Relaxed surfaces of CrMoSe4 (Pm)

Miller indices refer to the conventional cell with roughly a = 5.6 Å, b = 3.3 Å, c = 6.7 Å, beta = 106.2°. A slab's termination, or an adsorbate's site, needn't be the most stable one. Unless it was free, the lattice is the bulk crystal's, which may come from another functional.

A (001) slab (4 Cr, 4 Mo and 16 Se atoms), relaxed in r2SCAN+rVV10 with the first 8 atoms held:
24
Lattice="5.7235 0 0 0 6.6216 0 0 0 24.2519" pbc="T T F"
Se 4.812 0 10.523
Se 1.871 1.655 10.498
Se 4.812 3.311 10.523
Se 1.871 4.966 10.498
Se 1.001 0 13.729
Se 3.783 1.655 13.747
Se 1.001 3.311 13.729
Se 3.783 4.966 13.747
Se 4.81 0 7.288
Se 1.872 1.655 7.307
Se 4.81 3.311 7.288
Se 1.872 4.966 7.307
Cr 0.986 0 8.901
Mo 3.813 1.655 8.907
Cr 0.986 3.311 8.901
Mo 3.813 4.966 8.907
Cr 2.898 0 15.345
Mo 0.001 1.655 15.342
Cr 2.898 3.311 15.345
Mo 0.001 4.966 15.342
Se 3.783 1.655 16.941
Se 3.783 4.966 16.941
Se 0.999 0 16.961
Se 0.999 3.311 16.961

A (010) slab (8 Cr, 8 Mo and 32 Se atoms), relaxed in r2SCAN+rVV10:
48
Lattice="5.7235 0 0 1.8996 12.8788 0 0 0 27.8232" pbc="T T F"
Se 6.358 9.278 6.634
Se 2.837 3.21 7.001
Cr 2.771 9.756 7.625
Se 5.698 1.514 8.88
Mo 1.635 3.221 8.887
Se 5.699 4.927 8.866
Se 3.838 8.044 8.913
Mo 5.753 9.632 8.924
Se 3.942 11.365 8.955
Se 2.885 1.65 10.522
Se 2.882 4.811 10.506
Cr 4.784 3.233 10.589
Se 6.754 8.057 10.587
Cr 2.941 9.688 10.584
Se 6.747 11.274 10.559
Se 5.728 1.647 12.25
Se 5.728 4.825 12.246
Mo 1.953 3.239 12.279
Se 3.817 8.092 12.254
Mo 5.768 9.681 12.268
Se 3.815 11.267 12.262
Se 2.948 1.602 13.905
Cr 4.834 3.236 13.903
Se 2.952 4.867 13.907
Se 6.759 8.042 13.913
Cr 2.922 9.675 13.916
Se 6.763 11.307 13.913
Mo 5.765 9.677 15.54
Se 5.728 1.651 15.565
Mo 1.956 3.24 15.551
Se 5.727 4.827 15.557
Se 3.816 8.086 15.568
Se 3.816 11.263 15.574
Se 2.942 1.616 17.231
Cr 4.852 3.246 17.234
Cr 2.872 9.67 17.23
Se 2.935 4.833 17.261
Se 6.696 8.088 17.296
Se 6.694 11.249 17.314
Se 5.75 1.601 18.905
Mo 1.941 3.19 18.895
Se 5.853 4.922 18.864
Se 3.786 7.95 18.938
Mo 5.446 9.658 18.932
Se 3.787 11.363 18.954
Cr 4.682 3.312 20.194
Se 6.648 9.645 20.818
Se 2.544 2.843 21.187

A (010) slab (8 Cr, 8 Mo and 32 Se atoms), relaxed in r2SCAN+rVV10:
48
Lattice="5.7235 0 0 1.8996 12.8788 0 0 0 27.8232" pbc="T T F"
Se 6.36 9.601 6.62
Se 2.846 3.18 7.004
Cr 2.829 9.711 7.613
Se 5.686 1.491 8.871
Mo 1.629 3.194 8.883
Se 5.687 4.895 8.855
Se 3.886 8.036 8.944
Mo 5.765 9.678 8.94
Se 3.913 11.353 8.965
Se 2.879 1.626 10.512
Se 2.877 4.783 10.492
Cr 4.783 3.207 10.583
Se 6.754 8.067 10.583
Cr 2.942 9.684 10.599
Se 6.75 11.28 10.598
Se 5.716 1.622 12.241
Se 5.716 4.808 12.225
Mo 1.937 3.215 12.261
Se 3.812 8.082 12.267
Mo 5.766 9.668 12.291
Se 3.815 11.258 12.288
Se 2.942 1.586 13.893
Cr 4.828 3.222 13.891
Se 2.944 4.851 13.879
Se 6.754 8.025 13.926
Cr 2.916 9.661 13.928
Se 6.756 11.29 13.941
Mo 1.954 3.229 15.528
Se 5.727 4.818 15.532
Se 5.724 1.643 15.552
Se 3.804 8.061 15.578
Mo 5.749 9.654 15.558
Se 3.805 11.248 15.594
Se 2.943 1.627 17.235
Cr 4.854 3.245 17.221
Se 2.938 4.841 17.222
Cr 2.871 9.647 17.236
Se 6.69 8.066 17.307
Se 6.688 11.223 17.327
Se 5.798 1.595 18.874
Mo 1.953 3.238 18.879
Se 5.825 4.913 18.855
Se 3.774 7.93 18.949
Mo 5.44 9.634 18.937
Se 3.775 11.335 18.963
Cr 4.741 3.27 20.206
Se 6.658 9.621 20.815
Se 2.549 3.158 21.199

A (102) slab (10 Cr, 10 Mo and 40 Se atoms), relaxed in r2SCAN+rVV10 with the first 20 atoms held:
60
Lattice="6.6216 0 0 3.3108 14.83 0 0 0 27.4332" pbc="T T F"
Cr 3.311 7.441 12.058
Cr 6.622 7.441 12.058
Se 3.311 11.591 12.26
Se 6.622 11.591 12.26
Se 3.311 5.033 12.687
Se 6.622 5.033 12.687
Mo 4.966 9.989 13.285
Mo 8.277 9.989 13.285
Se 4.966 14.087 13.491
Se 8.277 14.087 13.491
Se 4.966 7.546 13.88
Se 8.277 7.546 13.88
Cr 3.311 12.596 14.543
Cr 6.622 12.596 14.543
Se 3.311 1.917 14.746
Se 6.622 1.917 14.746
Se 3.311 10.188 15.173
Se 6.622 10.188 15.173
Mo 1.655 0.315 15.77
Mo 4.966 0.315 15.77
Se 3.311 1.161 7.243
Se 6.622 1.093 7.378
Se 5.272 12.33 7.692
Se 7.972 12.33 7.692
Se 1.656 3.739 8.531
Se 4.966 3.739 8.531
Mo 5.102 14.481 8.474
Mo 8.142 14.481 8.474
Cr 3.311 2.273 9.621
Cr 6.622 2.287 9.63
Se 3.311 6.423 9.774
Se 6.622 6.425 9.772
Se 3.311 14.662 10.259
Se 6.622 14.627 10.396
Mo 1.653 4.825 10.802
Mo 4.969 4.825 10.802
Se 4.966 8.932 11.001
Se 8.277 8.932 11.001
Se 1.655 2.399 11.444
Se 4.966 2.399 11.444
Se 1.655 4.397 15.955
Se 4.966 4.397 15.955
Se 4.966 12.701 16.368
Se 8.277 12.701 16.368
Cr 3.311 2.925 17.02
Cr 6.622 2.925 17.02
Se 3.311 7.087 17.056
Se 6.622 7.086 17.056
Se 3.311 0.521 17.663
Se 6.622 0.521 17.663
Mo 1.655 5.531 18.203
Mo 4.966 5.531 18.203
Se 1.655 3.084 18.834
Se 4.966 3.084 18.834
Cr 3.311 7.952 19.23
Cr 6.622 7.952 19.23
Se 4.966 9.472 19.69
Se 8.277 9.472 19.69
Se 3.311 5.765 20.126
Se 6.622 5.765 20.126

A (102) slab (10 Cr, 10 Mo and 40 Se atoms, net moment 1.2 μB), relaxed in r2SCAN+rVV10 with the first 20 atoms held:
60
Lattice="6.6216 0 0 3.3108 14.83 0 0 0 27.4332" pbc="T T F"
Cr 3.311 7.441 12.058
Cr 6.622 7.441 12.058
Se 3.311 11.591 12.26
Se 6.622 11.591 12.26
Se 3.311 5.033 12.687
Se 6.622 5.033 12.687
Mo 4.966 9.989 13.285
Mo 8.277 9.989 13.285
Se 4.966 14.087 13.491
Se 8.277 14.087 13.491
Se 4.966 7.546 13.88
Se 8.277 7.546 13.88
Cr 3.311 12.596 14.543
Cr 6.622 12.596 14.543
Se 3.311 1.917 14.746
Se 6.622 1.917 14.746
Se 3.311 10.188 15.173
Se 6.622 10.188 15.173
Mo 1.655 0.315 15.77
Mo 4.966 0.315 15.77
Se 3.311 1.149 7.254
Se 6.622 1.089 7.381
Se 5.279 12.324 7.711
Se 7.964 12.324 7.711
Se 1.655 3.735 8.533
Se 4.966 3.735 8.533
Mo 5.093 14.479 8.488
Mo 8.15 14.479 8.488
Cr 3.311 2.268 9.624
Cr 6.622 2.28 9.631
Se 3.311 6.424 9.774
Se 6.622 6.426 9.773
Se 3.311 14.66 10.278
Se 6.622 14.626 10.404
Mo 1.653 4.826 10.802
Mo 4.969 4.826 10.802
Se 4.966 8.933 11.001
Se 8.277 8.933 11.001
Se 1.655 2.4 11.448
Se 4.967 2.4 11.448
Se 1.661 4.398 15.95
Se 4.96 4.398 15.95
Se 4.966 12.702 16.369
Se 8.277 12.702 16.369
Cr 3.311 2.921 17.016
Cr 6.622 2.927 17.018
Se 6.622 7.052 17.028
Se 3.311 7.131 17.068
Se 3.311 0.52 17.664
Se 6.622 0.526 17.664
Mo 1.652 5.536 18.197
Mo 4.969 5.536 18.197
Se 1.662 3.091 18.835
Se 4.959 3.091 18.835
Cr 6.622 7.942 19.197
Cr 3.311 8.041 19.221
Se 4.976 9.568 19.604
Se 8.267 9.568 19.604
Se 6.622 5.745 20.1
Se 3.311 5.858 20.132

A (10-2) slab (8 Cr, 8 Mo and 32 Se atoms), relaxed in r2SCAN+rVV10 with the first 18 atoms held:
48
Lattice="6.6216 0 0 3.3108 11.5058 0 0 0 26.8682" pbc="T T F"
Mo 4.966 10.148 11.272
Mo 8.277 10.148 11.272
Se 1.655 1.144 11.505
Se 4.966 1.144 11.505
Se 4.966 6.12 12.065
Se 8.277 6.12 12.065
Cr 3.311 7.747 12.891
Cr 6.622 7.747 12.891
Se 3.311 10.226 13.172
Se 6.622 10.226 13.172
Se 3.311 3.673 13.697
Se 6.622 3.673 13.697
Mo 1.655 5.404 14.475
Mo 4.966 5.404 14.475
Se 4.966 7.906 14.708
Se 8.277 7.906 14.708
Se 1.655 1.377 15.268
Se 4.966 1.377 15.268
Se 5.266 5.383 7.029
Se 7.977 5.383 7.029
Se 6.622 1.716 7.182
Se 3.311 1.809 7.306
Mo 1.517 3.399 8.167
Mo 5.105 3.399 8.167
Se 4.966 10.867 8.854
Se 8.277 10.867 8.854
Cr 3.311 0.971 9.703
Cr 6.622 0.985 9.691
Se 3.311 3.503 9.96
Se 6.622 3.566 10.092
Se 3.311 8.414 10.486
Se 6.622 8.415 10.486
Cr 3.311 3.002 16.093
Cr 6.622 3.001 16.093
Se 3.311 5.48 16.381
Se 6.622 5.48 16.381
Se 3.311 10.391 16.784
Se 6.622 10.391 16.783
Mo 1.656 0.605 17.666
Mo 4.966 0.605 17.666
Se 1.655 3.122 17.91
Se 4.966 3.122 17.91
Cr 3.311 9.884 19.066
Cr 6.622 9.884 19.066
Se 3.311 0.679 19.603
Se 6.622 0.679 19.603
Se 4.966 8.456 19.756
Se 8.277 8.456 19.756

A (10-2) slab (8 Cr, 8 Mo and 32 Se atoms, net moment 1.3 μB), relaxed in r2SCAN+rVV10 with the first 18 atoms held:
48
Lattice="6.6216 0 0 3.3108 11.5058 0 0 0 26.8682" pbc="T T F"
Mo 4.966 10.148 11.272
Mo 8.277 10.148 11.272
Se 1.655 1.144 11.505
Se 4.966 1.144 11.505
Se 4.966 6.12 12.065
Se 8.277 6.12 12.065
Cr 3.311 7.747 12.891
Cr 6.622 7.747 12.891
Se 3.311 10.226 13.172
Se 6.622 10.226 13.172
Se 3.311 3.673 13.697
Se 6.622 3.673 13.697
Mo 1.655 5.404 14.475
Mo 4.966 5.404 14.475
Se 4.966 7.906 14.708
Se 8.277 7.906 14.708
Se 1.655 1.377 15.268
Se 4.966 1.377 15.268
Se 5.259 5.377 7.029
Se 7.984 5.377 7.029
Se 6.622 1.718 7.182
Se 3.311 1.802 7.301
Mo 1.523 3.396 8.167
Mo 5.099 3.396 8.167
Se 4.966 10.868 8.854
Se 8.277 10.868 8.854
Cr 3.311 0.975 9.7
Cr 6.622 0.987 9.688
Se 3.311 3.504 9.966
Se 6.622 3.567 10.09
Se 3.311 8.414 10.486
Se 6.622 8.414 10.487
Cr 3.311 3.005 16.094
Cr 6.622 3.005 16.09
Se 3.311 5.479 16.384
Se 6.622 5.482 16.383
Se 3.311 10.353 16.806
Se 6.622 10.423 16.756
Mo 1.659 0.603 17.665
Mo 4.963 0.603 17.665
Se 1.648 3.119 17.916
Se 4.974 3.119 17.916
Cr 6.622 9.893 19.039
Cr 3.311 9.798 19.075
Se 6.622 0.591 19.627
Se 3.311 0.699 19.58
Se 4.976 8.354 19.699
Se 8.267 8.354 19.699
